Relaxed structures from a DFT study of the aqueous cleavage of the Ge-O bond of Ge(OH)3-OGe(OH)3 (a cluster model of GeO2) by HF2⁻; 3 further explicit waters

They can include metastable forms and fragments. Learned potentials proposed many of the starting structures.

The reactants' complex (2 F, 2 Ge, 13 H and 10 O atoms, charge -1, singlet), relaxed in B3LYP-D4 in a continuum of water:
27
pbc="F F F"
O 0.032 -2.471 1.856
Ge -0.247 -0.819 1.318
O -1.54 -0.221 2.36
O 1.173 0.242 1.499
O -0.723 -0.866 -0.4
Ge -0.983 0.404 -1.615
O 0.395 1.515 -1.682
O -2.474 1.305 -1.318
O -1.11 -0.373 -3.204
F 2.703 -1.861 -1.529
F 2.547 0.312 -0.76
O 1.812 -3.709 0.249
O 0.307 2.862 0.858
O -2.266 2.178 1.266
H 0.689 -2.944 1.273
H -1.872 0.659 2.047
H 1.749 0.227 0.689
H 1.24 1.067 -1.404
H -2.503 1.662 -0.393
H -1.889 -0.949 -3.278
H 2.636 -0.868 -1.185
H 1.379 -4.405 -0.269
H 2.124 -3.054 -0.416
H 0.671 2.046 1.265
H 0.332 2.64 -0.096
H -2.828 2.848 1.684
H -1.357 2.576 1.183

The products' complex (2 F, 2 Ge, 13 H and 10 O atoms, charge -1, singlet), relaxed in B3LYP-D4 in a continuum of water:
27
pbc="F F F"
O -0.036 -1.079 -3.712
Ge 0.435 -0.339 -2.175
O 0.833 -1.743 -1.165
O 1.849 0.708 -2.4
O -0.936 0.606 -1.542
Ge -1.794 -1.722 1.041
O -1.164 -3.087 0.115
O -2.741 -0.582 0.088
O -0.608 -0.947 2.089
F 1.72 -0.965 1.109
F -2.979 -2.431 2.126
O 2.443 1.341 0.2
O -1.218 1.716 2.479
O -0.069 2.505 0.099
H -0.465 -0.452 -4.317
H 1.247 -1.462 -0.29
H 2.186 1.011 -1.518
H -0.441 -2.746 -0.473
H -2.142 -0.128 -0.567
H 0.337 -0.965 1.709
H -0.483 2.291 0.971
H 3.288 1.642 0.566
H 2.238 0.46 0.627
H -0.992 0.757 2.419
H -0.754 2.037 3.267
H -0.623 1.353 -0.942
H 0.868 2.219 0.196

An intermediate (2 F, 2 Ge, 13 H and 10 O atoms, charge -1, singlet), relaxed in B3LYP-D4 in a continuum of water:
27
pbc="F F F"
O 2.626 -2.102 -0.403
Ge 1.704 -0.753 0.288
O 2.153 0.715 -0.61
O 2.145 -0.629 1.998
O -0.036 -1.086 0.171
Ge -1.005 -1.572 -1.365
O -2.309 -2.216 -0.304
O 0.366 -2.621 -1.919
O -1.08 0.153 -1.921
F -1.984 -2.083 -2.892
F 0.638 1.327 2.967
O 1.03 2.789 0.802
O -1.53 2.15 -0.093
O -1.299 0.432 1.818
H 2.036 -2.525 -1.067
H 1.795 1.523 -0.162
H 1.64 0.108 2.437
H -3.032 -2.553 -0.855
H 0.184 -2.991 -2.798
H -1.592 0.213 -2.743
H -0.492 0.828 2.384
H 0.946 2.351 1.689
H 1.494 3.626 0.951
H -0.646 2.544 0.085
H -1.372 1.487 -0.811
H -0.857 -0.273 1.221
H -1.523 1.159 1.132

An intermediate (2 F, 2 Ge, 13 H and 10 O atoms, charge -1, singlet), relaxed in B3LYP-D4 in a continuum of water:
27
pbc="F F F"
O 2.518 -2.105 -0.467
Ge 1.731 -0.723 0.29
O 2.133 0.745 -0.605
O 2.137 -0.653 1.997
O -0.065 -1.038 0.167
Ge -1.125 -1.56 -1.414
O -2.406 -2.039 -0.262
O 0.221 -2.688 -1.81
O -1.026 0.144 -1.982
F -2.101 -2.088 -2.892
F 0.854 1.318 2.982
O 1.085 2.768 0.86
O -1.462 2.243 -0.183
O -1.291 0.375 1.847
H 1.858 -2.518 -1.074
H 1.804 1.553 -0.125
H 1.674 0.128 2.444
H -3.182 -2.359 -0.75
H 0.088 -3.098 -2.68
H -1.509 0.248 -2.818
H -0.526 0.748 2.371
H 1.03 2.298 1.744
H 1.567 3.594 1.014
H -0.571 2.554 0.088
H -1.293 1.543 -0.853
H -0.611 -0.49 0.887
H -1.532 1.102 1.223
